Computed properties of Sc2Cu2S2TeSe (Cm)

This crystal was built from ScCuSSe (C2/m; itself a constructed crystal) by replacing 50% of the Se by Te in an ordered pattern.

How was it computed?
Our DFT code relaxed the cell in HSE06, with our DFT code's soft PAW datasets, plane waves to 420 eV, Gaussian smearing of 0.02 eV. A copy was also relaxed with r2SCAN (our DFT code) and the machine-learned potential SevenNet-l3i5+D3(BJ).

Computing times, on virtual CPUs of a shared AMD EPYC server
Method | k-points | One run
HSE06 (our DFT code) | 7×4×7 | 2 min on 4 CPUs
r2SCAN (our DFT code) | 7×4×7 | 1.9 min on 1 CPU
SCAN (VASP) | 7×4×7 | not given
HISS (our DFT code) | 4×3×4 | 87 s on 2 CPUs
SevenNet-l3i5+D3(BJ) | n/a | under 1 s on 1 CPU
One run is the wall time to compute the 8-atom cell from scratch, at fixed geometry with those k-points, plus any analysis of its bands, orbitals and charges, which differs between methods. Semilocal runs correct the energies, forces and stresses of HISS (our DFT code) for a coarse k-mesh, and a single run's time leaves them out.

Spin-orbit coupling is left out of the properties listed below, though the crystal holds Te. The formation energy's elemental references include the S8 molecule.

Where are the atoms?
Monoclinic, Cm (No. 8), with a = 14.292 Å, b = 3.831 Å, c = 6.749 Å, β = 113.7°
S 2a (0.6392, 0, 0.318), 2a (0.3547, 0, 0.671)
Sc 2a (0.7415, 0, 0.724), 2a (0.2486, 0, 0.265)
Cu 2a (0.9390, 0, 0.619), 2a (0.0710, 0, 0.411)
Te 2a (0.8783, 0, 0.183)
Se 2a (0.1277, 0, 0.810)

What does the calculation predict?
Band gap (eV): HSE06 gives 1.19, r2SCAN gives 0.58
Formation energy (eV/atom): HSE06 gives −1.324, r2SCAN gives −1.300, SevenNet-l3i5+D3(BJ) gives −1.157
Volume per atom (Å³): HSE06 gives 21.14, r2SCAN gives 20.84, SevenNet-l3i5+D3(BJ) gives 19.91
Bulk modulus (GPa): SevenNet-l3i5+D3(BJ) gives 62
Harmonic-mean electron mass (m_e): r2SCAN gives 1.286

In HSE06 the gap is indirect. PBEsol in our DFT code disagrees on the band gap, giving 0.14 eV. The hybrid HISS in our DFT code disagrees on the band gap, giving 1.58 eV.

What is known of its stability?
At 0 K, HSE06 finds no imaginary vibration at the zone centre. Its HSE06 energy of mixing from ScCuSSe and ScCuSTe in the C2/m structure is +11 meV/atom.